Relaxed structures: amorphous SiO2/HfO2 with an oxide layer of 75% Li and 25% Ti

Each slab has the added oxide between SiO2 below and HfO2 above. Learned potentials melted, quenched and relaxed it. DFT then relaxed only its middle, for up to 12 steps.

A slab (Hf24Li6O103Si24Ti2), relaxed in r2SCAN:
159
Lattice="10.5 0 0 0 10.5 0 0 0 28" pbc="T T F"
O 4.413 2.258 5.356
O 3.94 5.146 5.406
O 2.058 3.404 5.545
O 4.41 7.723 5.66
O 5.436 10.142 5.747
O 2.868 0.084 5.817
O 1.858 6.798 5.815
Si 3.628 3.621 5.89
O 9.622 7.086 5.864
O 7.02 7.79 6.022
Si 4.308 0.776 6.104
O 0.536 1.276 6.053
Si 3.434 6.524 6.142
O 0.703 9.109 6.234
Si 5.616 8.594 6.311
O 10.113 3.799 6.385
Si 0.883 2.815 6.474
O 7.891 5.193 6.495
Si 0.564 7.515 6.492
Si 8.194 6.815 6.615
Si 1.424 10.497 6.553
O 8.135 2.381 7.206
Si 8.693 3.921 7.159
O 3.928 3.719 7.479
O 4.317 1.161 7.696
O 3.536 6.479 7.752
O 5.439 8.671 7.928
O 1.507 2.741 7.99
O 0.491 7.145 8.088
O 1.609 0.13 8.175
O 6.822 0.281 8.224
O 8.406 7.182 8.196
Si 4.563 2.6 8.433
Si 7.302 1.797 8.491
O 6.127 2.892 8.531
O 8.848 4.271 8.719
Si 1.221 1.483 8.977
Si 9.74 7.282 9.134
Si 6.03 9.64 9.078
O 10.12 1.451 9.175
Si 3.475 6.561 9.402
O 9.699 8.747 9.832
O 7.806 1.875 10.015
O 4.1 2.718 9.972
O 4.99 6.848 9.977
O 2.475 7.62 9.958
Li 2.108 9.357 9.957
O 4.915 10.423 9.986
Si 8.975 4.661 10.25
O 3.191 5.11 10.152
O 6.774 8.701 10.179
O 9.759 6.1 10.281
O 1.775 1.429 10.492
Si 9.319 1.856 10.52
O 7.45 4.815 10.689
O 9.708 3.376 11.007
Si 3.877 3.942 11.021
Si 5.739 7.761 11.06
Si 9.783 9.388 11.333
O 9.407 0.557 11.503
Si 4.865 10.373 11.643
Li 1.665 7.564 11.678
O 0.806 9.245 11.755
O 5.189 4.428 11.897
O 4.775 8.756 11.919
Si 2.281 1.666 12.071
O 2.801 3.26 12.08
Si 6.663 5.154 12.052
O 6.49 6.786 12.117
O 3.543 0.637 12.168
O 6.2 0.467 12.262
O 8.633 8.876 12.323
O 1.219 1.391 13.233
O 7.743 4.916 13.23
Hf 7.917 0.112 13.276
Li 1.592 4.437 13.281
Li 8.368 7.258 13.342
Li 0.952 9.985 13.418
O 1.149 6.31 13.558
O 8.337 2.017 13.749
O 10.461 3.536 14.357
O 9.735 10.452 14.503
Si 0.777 7.358 14.683
O 9.706 7.734 14.651
O 1.651 8.751 14.7
O 7.063 9.608 14.743
Ti 10.412 1.662 14.789
Hf 8.067 3.717 14.813
O 2.541 4.332 14.999
O 6.154 3.993 15.115
O 3.978 10.117 15.483
Hf 4.383 4.701 15.652
Hf 0.723 4.633 15.885
Ti 2.37 9.847 16.024
O 1.297 1.041 16.129
O 4.611 6.57 16.081
Hf 8.966 9.008 16.114
O 9.28 2.241 16.18
O 9.06 4.951 16.159
O 1.082 6.623 16.184
Hf 5.9 10.294 16.306
O 5.348 1.667 16.476
O 7.962 7.483 16.846
O 7.919 0.064 16.91
O 0.028 8.943 17.279
O 1.145 3.718 17.534
O 4.178 4.141 17.475
O 2.668 8.899 17.545
O 5.379 9.021 17.689
Hf 8.23 5.835 17.794
O 7.189 3.506 17.866
Hf 8.27 1.754 17.975
Hf 4.746 7.168 17.95
Hf 1.339 1.887 18.061
Hf 5.287 2.679 18.147
Hf 1.165 7.521 18.121
O 3.141 1.188 18.561
O 10.073 1.151 18.627
O 6.362 6.142 18.595
O 10.041 6.255 18.576
O 2.928 6.504 18.599
Li 4.038 9.962 18.561
O 6.47 1.036 18.688
O 1.254 2.332 20.243
O 4.755 2.329 20.24
O 8.256 2.329 20.24
O 4.754 7.58 20.245
O 8.259 7.579 20.248
O 1.254 7.582 20.25
O 1.257 5.056 20.442
O 4.755 5.056 20.441
O 8.258 5.054 20.44
O 1.257 10.305 20.44
O 4.757 10.304 20.437
O 8.261 10.303 20.44
Hf 3.007 0.919 20.725
Hf 6.51 0.917 20.725
Hf 10.008 0.919 20.727
Hf 3.006 6.17 20.733
Hf 6.508 6.168 20.731
Hf 10.007 6.17 20.734
Hf 1.256 3.582 21.828
Hf 4.756 3.58 21.826
Hf 8.257 3.58 21.826
Hf 1.257 8.835 21.833
Hf 4.758 8.833 21.829
Hf 8.259 8.832 21.831
O 3.009 2.288 22.196
O 6.507 2.288 22.194
O 10.004 2.287 22.199
O 3.012 7.539 22.205
O 6.504 7.54 22.2
O 10.005 7.537 22.208
O 3.006 4.728 22.256
O 6.507 4.728 22.254
O 10.007 4.728 22.256
O 3.006 9.981 22.253
O 6.509 9.981 22.252
O 10.009 9.979 22.256

A slab (Hf24Li6O103Si24Ti2), relaxed in r2SCAN:
159
Lattice="10.5 0 0 0 10.5 0 0 0 28" pbc="T T F"
O 0.461 9.756 5.259
O 0.655 1.933 5.364
O 9.621 7.134 5.454
O 3.019 0.403 5.691
O 9.746 4.379 5.758
Si 1.363 0.512 5.868
O 8.379 9.39 5.942
Si 9.87 8.713 5.952
Si 10.28 2.947 6.349
Si 9.252 5.818 6.402
O 5.738 10.232 6.371
Si 4.124 10.233 6.749
O 7.651 5.815 6.807
O 3.642 8.702 6.809
O 8.962 2.128 6.887
O 4.944 6.432 6.885
Si 7.14 9.61 6.999
O 2.16 6.698 7.348
O 0.056 8.493 7.405
O 1.25 0.537 7.484
Si 3.674 7.267 7.52
Si 6.43 6.566 7.6
O 0.745 3.134 7.664
O 6.796 8.162 7.663
O 10.139 5.967 7.758
Si 0.728 7.141 8.001
O 7.773 0.113 8.113
O 4.055 0.388 8.242
Si 8.644 1.46 8.339
Si 0.999 1.764 8.521
O 6.143 5.999 9.121
O 3.961 7.389 9.115
O 10.042 1.357 9.175
O 7.63 2.393 9.212
O 2.234 1.782 9.54
O 1.046 7.188 9.573
Si 3.332 0.572 9.674
Si 5.106 6.811 10.092
O 2.586 9.746 10.227
Si 7.166 2.689 10.726
O 5.772 3.519 10.73
O 4.434 0.922 10.777
O 4.42 5.76 11.068
O 9.513 6.847 11.123
Si 0.618 7.003 11.11
O 5.718 7.965 11.056
O 8.368 3.379 11.529
O 3.166 3.677 11.53
O 6.819 1.314 11.567
Si 4.685 4.288 11.645
O 0.461 3.272 11.699
O 1.379 5.732 11.841
Si 2.353 9.337 11.791
O 1.048 8.385 11.867
Si 5.322 0.955 12.123
Si 1.736 4.172 12.142
Li 8.19 0.029 12.19
Si 9.573 2.761 12.447
Si 8.656 7.335 12.431
O 3.548 8.422 12.404
Si 5.178 8.446 12.525
O 8.037 8.763 12.452
O 2.17 0.178 12.68
O 9.552 1.202 12.662
O 7.546 6.114 12.713
O 5.512 10.008 12.838
O 4.654 2.016 13.138
O 5.33 4.568 13.125
O 9.798 7.111 13.585
Li 0.097 10.492 13.627
O 1.91 3.767 13.72
O 5.567 7.496 13.813
Hf 2.474 1.768 13.898
O 9.418 3.614 13.891
Ti 6.389 5.794 13.986
Li 0.224 5.075 14.228
O 7.01 2.618 14.581
O 1.018 1.099 14.961
Ti 5.256 2.844 15.138
Si 8.288 3.485 15.097
Si 9.77 7.589 15.155
O 7.652 5.014 15.329
O 0.229 8.907 15.342
O 3.798 1.582 15.365
Li 6.435 8.573 15.516
O 4.834 4.56 15.633
O 8.181 7.597 15.552
Li 2.094 7.975 15.582
O 0.155 6.27 15.657
O 8.953 2.896 16.431
Hf 0.86 0.013 16.671
O 2.732 9.427 16.668
O 5.652 2.164 16.872
O 5.909 7.224 16.908
O 5.831 9.889 16.867
O 2.568 6.716 17.055
Hf 4.186 0.469 17.25
Hf 4.451 5.804 17.345
Hf 7.809 6.316 17.284
O 9.505 0.203 17.4
O 2.265 1.359 17.388
Li 7.55 0.595 17.454
Hf 0.54 5.941 17.6
O 9.572 7.534 17.583
O 1.048 4.029 17.735
O 6.371 4.91 17.94
O 9.207 5 18.111
Hf 9.488 3.015 18.386
O 3.913 4.213 18.405
Hf 5.836 3.156 18.636
Hf 2.567 8.34 18.559
Hf 5.95 8.634 18.591
O 0.911 9.52 18.58
Hf 2.363 2.848 18.658
Hf 9.37 9.12 18.754
O 4.144 9.642 18.844
O 7.52 9.829 18.922
O 4.255 1.779 19.049
O 7.682 2.254 18.965
O 4.295 7.065 19.043
O 7.509 7.213 19.068
O 0.55 1.985 19.185
O 1.042 6.957 19.188
O 2.448 8.342 20.748
O 5.95 8.343 20.747
O 9.45 8.343 20.747
O 2.444 3.091 20.75
O 5.946 3.092 20.751
O 9.447 3.09 20.753
O 2.447 0.565 20.943
O 5.949 0.567 20.945
O 9.447 0.563 20.947
O 2.448 5.815 20.946
O 5.945 5.815 20.945
O 9.444 5.815 20.947
Hf 0.696 1.679 21.235
Hf 4.198 1.679 21.232
Hf 7.699 1.68 21.236
Hf 0.696 6.928 21.231
Hf 4.197 6.93 21.232
Hf 7.694 6.929 21.233
Hf 2.446 4.342 22.335
Hf 5.944 4.342 22.335
Hf 9.445 4.343 22.337
Hf 2.447 9.593 22.333
Hf 5.948 9.593 22.333
Hf 9.447 9.59 22.334
O 0.697 3.047 22.708
O 4.196 3.046 22.705
O 7.698 3.048 22.708
O 0.696 8.297 22.702
O 4.199 8.298 22.703
O 7.697 8.297 22.704
O 0.697 0.238 22.761
O 4.196 0.239 22.757
O 7.696 0.239 22.762
O 0.696 5.488 22.758
O 4.196 5.489 22.76
O 7.693 5.488 22.761

A slab (Hf24Li6O103Si24Ti2), relaxed in r2SCAN:
159
Lattice="10.5 0 0 0 10.5 0 0 0 28" pbc="T T F"
O 3.448 8.718 5.224
O 0.634 7.739 5.379
O 6.03 9.548 5.354
O 8.596 8.468 5.712
O 4.009 0.845 5.82
Si 2.166 7.961 5.95
Si 4.506 9.771 5.935
O 7.993 0.663 5.985
O 9.42 3.087 6.104
Si 7.485 9.611 6.127
O 9.349 5.873 6.195
O 2.666 6.396 6.176
O 3.148 3.468 6.288
Si 9.773 7.464 6.268
O 10.472 0.589 6.37
Si 9.185 1.55 6.663
Si 3.411 1.947 6.883
Si 9.834 4.478 6.909
Si 2.521 4.906 6.884
O 0.948 4.583 7.058
O 1.863 9.152 7.064
Si 1.078 0.036 7.425
O 2.069 1.305 7.541
O 4.611 9.432 7.533
O 7.209 9.273 7.689
O 10.144 7.732 7.845
O 4.399 2.02 8.18
O 3.348 5.159 8.241
O 8.902 1.745 8.264
O 9.188 4.302 8.398
Si 5.838 8.989 8.487
O 0.243 10.16 8.765
O 5.655 7.423 8.876
Si 10.151 8.677 9.13
Si 9.092 2.957 9.355
Si 4.081 2.009 9.77
O 8.702 8.849 9.829
O 5.822 9.885 9.816
Si 3.404 4.979 9.859
O 3.401 0.557 10.052
O 3.232 3.372 10.183
O 0.332 7.62 10.166
O 4.912 5.326 10.278
Si 5.826 6.652 10.313
O 10.293 2.456 10.356
O 7.987 3.502 10.399
O 7.372 6.11 10.492
O 5.441 1.904 10.655
O 2.399 6.048 10.662
O 7.777 0.662 10.873
O 2.397 8.827 10.934
Si 6.161 0.477 10.983
Li 8.882 7.224 11.115
Si 1.619 7.425 11.116
Si 8.606 9.805 11.176
Si 7.933 4.809 11.348
O 10.102 10.38 11.281
Si 2.737 10.37 11.366
Si 0.127 1.393 11.543
O 1.707 1.134 11.638
O 5.405 7.543 11.575
O 9.342 5.427 11.956
O 8.132 8.743 12.282
O 5.942 10.335 12.419
O 6.961 4.452 12.564
O 0.901 7.363 12.62
O 3.417 10.288 12.782
O 10.218 1.793 13.062
Hf 6.177 8.461 13.132
Li 2.919 1.711 13.37
Ti 10.127 5.721 13.708
O 10.489 9.741 13.791
O 6.936 6.777 14.032
Si 0.748 8.344 14.004
O 1.141 4.916 14.117
Si 0.218 0.8 14.306
Ti 7.123 5.041 14.272
O 4.472 1.39 14.632
O 1.775 0.932 14.671
O 8.914 4.877 14.683
O 2.164 8.489 14.655
O 4.923 8.633 14.654
Hf 3.492 10.02 14.846
O 10.232 7.347 14.853
O 6.244 3.571 14.961
Si 4.922 2.718 15.371
O 3.712 3.808 15.37
O 9.687 1.059 15.516
Hf 2.003 4.666 15.896
O 0.98 3.166 16.685
O 5.361 2.424 16.913
Li 7.369 2.695 16.902
Li 4.667 4.917 16.864
O 3.284 6.155 16.859
O 5.993 6.198 16.905
O 6.056 9.404 16.923
O 3.458 9.574 16.863
O 0.807 5.972 17.023
O 0.775 9.521 17.09
Hf 10.15 7.691 17.213
Hf 4.811 7.872 17.226
Hf 9.74 0.427 17.366
O 8.781 9.206 17.658
Li 9.734 4.84 17.78
O 8.038 4.067 18.013
O 8.787 6.594 17.98
O 8.055 1.139 18.081
O 3.075 3.988 18.319
Hf 2.253 9.691 18.449
Hf 1.484 2.744 18.543
Hf 7.081 5.703 18.492
Hf 6.973 9.845 18.508
O 2.964 1.232 18.552
Hf 2.138 6.171 18.611
Hf 4.603 2.505 18.69
O 3.287 7.907 18.752
O 0.416 0.961 18.965
O 0.728 7.75 18.975
O 5.994 7.898 19.004
O 5.588 4.291 19.138
O 5.647 0.829 19.164
Li 8.187 2.663 19.231
O 0.589 4.445 19.154
O 1.823 2.615 20.728
O 7.072 2.605 20.729
O 1.825 6.103 20.723
O 7.074 6.107 20.726
O 1.825 9.606 20.727
O 7.075 9.601 20.728
O 4.547 2.604 20.922
O 9.796 2.61 20.919
O 4.549 6.104 20.919
O 9.799 6.107 20.916
O 4.549 9.604 20.919
O 9.8 9.61 20.921
Hf 0.413 0.86 21.212
Hf 5.664 0.854 21.212
Hf 0.416 4.358 21.209
Hf 5.664 4.356 21.211
Hf 0.416 7.856 21.207
Hf 5.667 7.854 21.212
Hf 3.079 2.606 22.31
Hf 8.329 2.607 22.312
Hf 3.08 6.104 22.307
Hf 8.332 6.105 22.309
Hf 3.08 9.603 22.309
Hf 8.331 9.604 22.311
O 1.786 0.862 22.681
O 4.226 0.853 22.735
O 7.036 0.855 22.682
O 9.477 0.858 22.737
O 1.788 4.362 22.685
O 4.229 4.355 22.735
O 7.039 4.359 22.682
O 9.48 4.357 22.735
O 1.788 7.855 22.679
O 4.229 7.854 22.736
O 7.039 7.856 22.686
O 9.48 7.855 22.732

A slab (Hf24Li6O103Si24Ti2), relaxed in r2SCAN:
159
Lattice="10.5 0 0 0 10.5 0 0 0 27" pbc="T T F"
O 6.463 9.793 5.009
O 0.962 0.732 5.063
O 8.982 10.395 5.07
O 8.366 7.775 5.247
O 3.79 0.089 5.291
O 9.45 2.54 5.311
O 7.145 3.904 5.39
O 9.337 5.275 5.62
Si 7.912 9.303 5.588
Si 9.97 1.032 5.67
O 4.889 5.607 5.693
O 4.597 8.189 5.737
Si 5.062 9.721 5.847
Si 2.286 0.317 5.927
O 4.737 3.018 5.933
Si 8.681 3.822 5.958
Si 5.747 4.28 6.125
Si 9.066 6.73 6.302
Si 4.341 6.861 6.598
O 0.046 7.358 6.632
O 1.889 9.407 6.638
O 2.49 1.681 6.8
O 2.732 6.909 6.944
Si 3.699 2.698 7.123
Si 1.471 7.931 7.196
O 7.829 9.237 7.222
O 9.979 0.842 7.286
O 5.452 10.163 7.386
O 8.748 3.639 7.578
O 8.011 6.479 7.562
O 3.157 4.156 7.663
O 6.177 4.528 7.676
O 5.326 6.929 7.908
O 4.516 2.015 8.342
O 0.675 4.201 8.302
Si 6.609 5.971 8.282
Si 6.807 9.943 8.277
O 7.602 0.912 8.564
Si 9.255 0.879 8.726
O 1.22 8.227 8.748
Si 9.736 3.755 8.874
Si 2.194 4.261 9.027
Li 6.355 2.342 9.057
O 9.669 2.25 9.502
O 9.713 10.026 9.452
O 6.487 9.246 9.65
Si 3.775 1.76 9.822
O 2.559 2.813 9.789
O 7.015 6.064 9.81
Si 0.102 8.709 9.802
O 9.582 7.452 9.916
O 9.26 4.823 10.018
O 2.37 5.389 10.118
O 3.179 0.303 10.284
Si 8.583 6.267 10.398
O 5.186 1.975 10.65
Li 5.102 9.637 10.916
Li 6.461 7.778 11.037
O 1.015 9.176 11.051
Li 3.748 6.107 11.405
Si 2.071 10.337 11.483
Li 1.19 5.457 11.749
O 4.691 7.868 11.72
O 1.245 1.173 11.83
O 8.051 6.736 11.816
Si 5.622 1.756 12.263
O 5.854 0.19 12.554
O 6.894 2.692 12.564
O 2.965 9.675 12.647
O 2.04 3.557 12.771
O 10.451 6.465 12.91
O 4.237 2.191 12.993
O 4.526 4.815 12.977
Si 3.755 8.245 12.974
Si 1.018 2.236 13.063
O 9.964 2.631 13.228
O 2.643 7.067 13.177
Si 3.555 3.598 13.444
Ti 8.742 6.997 13.559
O 7.589 8.439 13.818
Hf 8.174 2.656 14.187
Ti 6.016 5.097 14.246
O 7.842 5.508 14.172
O 1.634 1.457 14.321
O 4.636 8.534 14.334
Hf 6.396 9.88 14.426
Hf 1.17 6.659 14.559
O 7.689 0.884 14.716
O 0.951 4.779 14.908
O 9.905 7.67 15.006
O 3.537 3.498 15.09
O 6.28 3.545 15.091
O 4.513 0.383 15.384
O 5.179 5.818 15.607
Hf 2.952 1.552 15.741
O 8.937 3.241 16.003
O 2.657 7.544 15.973
Hf 4.051 9.056 16.347
O 6.31 9.358 16.487
Hf 0.157 4.243 16.651
O 9.687 9.971 16.723
O 1.224 2.434 16.813
Hf 4.854 4.181 16.799
O 2.413 10.343 16.779
O 0.572 6.316 16.858
Hf 9.875 7.971 17.004
O 3.604 2.564 17.604
O 6.718 1.483 17.682
Hf 7.783 10.322 17.702
Hf 7.931 3.083 17.814
O 6.505 4.463 17.784
Hf 2.39 6.712 17.863
Hf 0.765 0.057 17.96
O 1.601 4.459 18.118
O 3.942 5.345 18.112
O 9.305 4.626 18.222
O 3.878 8.235 18.195
O 8.423 8.327 18.247
O 0.915 8.5 18.173
O 9.255 1.327 18.325
Si 2.079 2.883 18.292
Li 6.758 6.321 18.44
O 1.443 1.55 19.007
O 2.647 3.163 19.944
O 7.899 3.175 19.923
O 2.649 6.661 19.936
O 7.901 6.673 19.92
O 2.646 10.173 19.937
O 7.899 10.179 19.923
O 5.171 3.173 20.126
O 10.424 3.173 20.136
O 5.173 6.671 20.117
O 10.427 6.676 20.127
O 5.169 10.175 20.12
O 10.424 10.175 20.132
Hf 4.052 1.423 20.422
Hf 9.308 1.425 20.415
Hf 4.054 4.921 20.422
Hf 9.31 4.925 20.411
Hf 4.056 8.421 20.414
Hf 9.311 8.425 20.412
Hf 1.389 3.17 21.528
Hf 6.643 3.176 21.508
Hf 1.391 6.67 21.521
Hf 6.642 6.675 21.503
Hf 1.391 10.171 21.523
Hf 6.64 10.176 21.505
O 2.683 1.415 21.901
O 5.491 1.425 21.942
O 7.93 1.429 21.88
O 0.239 4.925 21.948
O 2.682 4.92 21.896
O 5.492 4.928 21.942
O 7.931 4.929 21.875
O 0.24 8.423 21.949
O 2.683 8.416 21.885
O 5.491 8.425 21.935
O 7.93 8.426 21.873
O 0.239 1.422 21.952

A slab (Hf24Li6O103Si24Ti2), relaxed in r2SCAN:
159
Lattice="10.5 0 0 0 10.5 0 0 0 28" pbc="T T F"
O 3.967 4.629 5.223
O 3.258 1.998 5.458
O 1.226 3.705 5.514
O 4.621 7.228 5.556
Si 2.859 3.557 5.818
O 6.643 5.344 5.886
Si 5.016 5.669 5.97
O 6.356 9.007 6.22
O 9.648 1.973 6.286
O 9.304 4.615 6.266
O 8.404 7.239 6.324
O 3.869 9.921 6.274
O 8.76 9.915 6.447
Si 10.417 3.417 6.496
Si 4.815 8.59 6.49
Si 3.644 0.997 6.705
Si 8.084 5.656 6.651
Si 7.81 8.662 6.852
Si 8.967 0.831 7.235
O 5.014 1.647 7.293
O 2.965 3.715 7.429
O 4.716 5.544 7.548
O 2.458 1.23 7.847
O 7.546 1.38 7.793
O 0.539 3.223 8.015
O 4.599 8.04 8.019
O 2.336 6.853 8.203
O 8.011 5.58 8.279
Si 6.07 1.26 8.44
Si 2.073 2.758 8.381
Si 3.93 6.607 8.445
O 9.85 0.458 8.529
O 7.625 8.585 8.485
O 5.637 10.237 8.809
O 10.43 6.488 9.003
O 0.984 8.976 9.095
Si 1.252 7.382 9.351
Si 9.045 5.822 9.492
Si 6.588 9.182 9.55
O 6.047 2.25 9.679
Si 0.223 10.256 9.707
O 4.151 5.983 9.916
O 2.135 3.022 9.97
O 9.45 4.413 10.08
O 1.404 0.641 10.375
O 6.015 7.927 10.37
O 8.33 6.658 10.712
O 7.234 10.149 10.675
O 1.695 7.197 10.935
Si 1.26 2.117 11.032
O 9.822 9.836 11.006
O 10.133 2.276 11.122
Si 6.167 2.754 11.199
Si 4.534 5.257 11.305
O 4.846 3.676 11.351
Si 6.897 7.03 11.391
O 7.625 3.351 11.535
Si 9.244 3.61 11.467
O 5.981 5.794 11.795
Si 6.67 0.037 12.128
O 6.032 1.508 12.222
O 3.35 5.628 12.321
O 1.866 2.362 12.489
Si 2.307 6.889 12.475
O 5.467 9.594 12.614
Si 9.598 9.985 12.589
O 9.837 4.361 12.723
Li 10.02 6.195 12.692
O 7.184 7.761 12.779
O 3.212 8.178 13
O 8.053 10.464 13.007
O 9.8 8.488 13.242
Li 1.161 4.192 13.364
O 0.05 0.435 13.48
O 1.198 6.37 13.499
Si 4.189 9.342 13.585
O 3.449 0.256 13.722
Hf 1.79 1.197 14.16
Ti 8.311 7.948 14.176
O 8.587 6.361 14.773
O 4.917 8.989 15.032
O 1.551 2.936 15.145
Li 6.763 5.406 15.086
Li 10.465 6.253 15.294
Li 10.096 10.143 15.285
Li 6.656 10.356 15.288
O 5.007 4.271 15.371
O 8.208 9.288 15.459
O 1.57 10.237 15.658
O 10.179 4.815 16.82
Ti 5.193 3.702 16.906
O 6.955 4.88 16.936
O 10.464 7.544 16.924
O 6.796 2.409 16.972
Hf 1.295 3.446 17.021
O 6.701 7.54 17.023
O 3.134 7.614 16.98
Hf 4.921 8.682 17.002
O 10.089 2.261 17.059
O 3.351 2.795 17.205
Hf 1.504 9.066 17.227
O 10.067 9.97 17.21
O 6.456 10.096 17.329
Hf 8.53 3.703 17.414
Hf 8.31 8.966 17.474
O 3.746 10.169 17.608
O 1.714 5.148 18.195
O 4.837 5.136 18.255
Hf 10.357 6.264 18.429
Hf 6.735 6.201 18.498
Hf 10.195 0.937 18.597
Hf 6.791 1.168 18.567
Hf 3.163 1.29 18.568
Hf 3.237 6.392 18.59
O 1.493 10.447 18.719
O 8.58 5.109 18.828
O 1.387 2.431 18.945
O 8.393 10.409 18.924
O 8.441 2.423 19.037
O 4.987 7.645 18.992
O 8.507 7.584 18.971
O 5.021 2.059 19.072
O 1.481 7.599 19.064
O 3.231 1.201 20.688
O 6.728 1.203 20.686
O 10.226 1.2 20.683
O 10.229 6.45 20.683
O 3.23 6.451 20.686
O 6.724 6.452 20.688
O 3.231 3.728 20.879
O 6.725 3.729 20.88
O 10.23 3.726 20.878
O 3.231 8.977 20.879
O 6.726 8.979 20.878
O 10.228 8.978 20.878
Hf 1.481 2.612 21.166
Hf 4.978 2.611 21.17
Hf 8.477 2.612 21.168
Hf 1.479 7.863 21.165
Hf 4.979 7.861 21.169
Hf 8.478 7.863 21.167
Hf 3.23 5.197 22.27
Hf 6.728 5.197 22.272
Hf 10.23 5.198 22.267
Hf 3.231 10.447 22.27
Hf 6.729 10.448 22.27
Hf 10.229 10.45 22.267
O 1.475 1.243 22.64
O 4.982 1.242 22.646
O 8.481 1.242 22.642
O 1.476 6.492 22.636
O 4.979 6.49 22.644
O 8.48 6.489 22.637
O 1.482 4.05 22.693
O 4.977 4.047 22.701
O 8.478 4.048 22.694
O 1.481 9.302 22.691
O 4.979 9.299 22.697
O 8.478 9.3 22.693

A slab (Hf24Li6O103Si24Ti2), relaxed in r2SCAN:
159
Lattice="10.5 0 0 0 10.5 0 0 0 28" pbc="T T F"
O 2.502 4.258 5.157
O 5.231 5.897 5.379
O 10.445 3.09 5.575
Si 3.899 4.96 5.807
O 7.493 2.953 6.001
O 7.966 6.501 6.036
O 4.702 3.563 6.134
Si 1.437 3.488 6.17
Si 9.06 3.06 6.516
Si 6.396 6.218 6.523
O 0.376 6.528 6.549
O 2.119 2.193 6.834
O 3.147 6.063 6.779
Si 6.14 3.351 6.883
Si 9.309 6.097 6.919
O 9.16 4.525 7.16
O 5.918 7.503 7.379
O 9.197 1.808 7.549
O 1.319 4.409 7.53
O 6.425 4.864 7.46
Si 1.668 5.991 7.469
O 5.834 2.175 7.953
O 5.696 10.062 8.117
O 3.481 0.656 8.199
Si 2.323 1.757 8.387
O 9.209 6.753 8.367
Si 6.169 8.598 8.538
Si 5.029 0.92 8.617
O 7.749 8.847 8.73
O 0.892 1.212 8.908
O 1.892 6.64 8.949
Si 9.854 1.72 9.032
O 2.955 2.779 9.495
Si 8.783 7.85 9.469
O 10.041 3.232 9.606
O 4.039 5.314 9.823
O 5.294 8.084 9.819
O 9.216 0.715 10.124
O 10.021 8.711 10.063
O 4.944 1.234 10.23
Si 2.576 5.947 10.223
O 6.792 4.767 10.547
O 7.909 7.181 10.666
Si 3.84 2.308 10.804
O 1.51 4.87 10.823
Si 0.049 4.1 10.873
Si 5.212 4.926 10.921
O 9.467 5.276 11.015
Si 9.919 10.034 11.026
O 2.996 7.248 11.154
Si 4.63 7.667 11.238
Si 7.934 5.69 11.29
O 4.653 3.527 11.499
O 0.882 10.413 11.632
O 5.253 6.274 11.844
O 2.813 1.715 11.877
O 10.459 3.155 12.151
O 4.755 8.831 12.29
O 9.007 9.642 12.269
Si 1.838 0.722 12.712
Li 2.112 8.173 12.692
O 7.799 5.603 12.894
O 2.761 10.14 13.466
O 6.861 10.44 13.501
Si 8.168 9.493 13.644
Si 10.13 2.617 13.669
Li 9.911 5.707 13.741
O 7.624 7.985 13.75
Ti 4.892 10.134 13.66
O 0.902 1.532 13.786
O 8.724 1.866 13.842
O 0.519 7.354 13.878
O 4.972 1.333 14.161
O 2.885 6.276 14.286
Si 7.455 6.471 14.251
Li 0.405 9.161 14.541
Ti 6.941 1.772 14.598
O 10.149 3.922 14.624
O 6.508 3.378 14.668
O 5.997 6.259 14.894
O 9.156 9.775 14.908
Si 1.561 6.933 15.012
O 5.173 9.119 15.106
O 8.603 6.023 15.289
Li 3.76 1.814 15.447
Hf 4.294 7.204 15.366
O 2.346 8.3 15.556
Li 5.875 4.469 16.055
O 1.021 5.965 16.261
O 7.073 0.966 16.4
Hf 9.405 4.602 16.498
O 3.904 0.386 16.836
O 0.603 0.502 16.808
O 3.715 3.08 16.788
O 3.979 5.778 16.775
O 0.331 8.502 16.929
O 7.747 3.69 17.017
O 7.505 8.744 16.959
Hf 9.32 9.82 16.952
O 0.57 3.454 17.067
O 4.228 8.302 17.178
Hf 5.713 9.846 17.177
Hf 2.36 4.486 17.267
Hf 2.19 9.774 17.259
O 9.255 6.075 18.036
O 9.101 0.796 18.309
Hf 7.454 2.076 18.304
O 6.112 6.085 18.341
Hf 0.427 1.928 18.425
Hf 3.996 1.901 18.426
Hf 0.535 7.169 18.429
Hf 4.263 6.884 18.542
Hf 7.609 7.418 18.471
O 5.775 0.761 18.592
O 2.235 0.803 18.686
Li 7.111 4.632 18.682
O 2.266 6.001 18.652
O 2.339 3.318 18.941
O 5.802 3.267 18.931
O 2.135 8.564 18.867
O 5.857 8.568 18.948
O 9.327 8.55 18.923
O 9.263 3.204 18.982
O 0.529 2.098 20.562
O 4.026 2.098 20.562
O 7.528 2.1 20.561
O 0.53 7.348 20.564
O 4.028 7.348 20.565
O 7.531 7.349 20.564
O 0.535 4.625 20.759
O 4.033 4.624 20.758
O 7.534 4.626 20.756
O 0.533 9.874 20.758
O 4.032 9.874 20.758
O 7.533 9.875 20.755
Hf 2.283 3.51 21.048
Hf 5.783 3.511 21.046
Hf 9.283 3.512 21.046
Hf 2.282 8.76 21.049
Hf 5.782 8.762 21.047
Hf 9.282 8.761 21.048
Hf 0.533 0.847 22.146
Hf 4.033 0.847 22.146
Hf 7.534 0.847 22.144
Hf 0.535 6.096 22.148
Hf 4.035 6.095 22.148
Hf 7.535 6.096 22.147
O 2.279 2.139 22.521
O 5.78 2.141 22.517
O 9.28 2.141 22.517
O 2.28 7.389 22.523
O 5.781 7.39 22.52
O 9.283 7.391 22.521
O 2.286 4.948 22.573
O 5.786 4.949 22.572
O 9.284 4.949 22.572
O 2.284 10.198 22.572
O 5.785 10.199 22.571
O 9.283 10.199 22.572
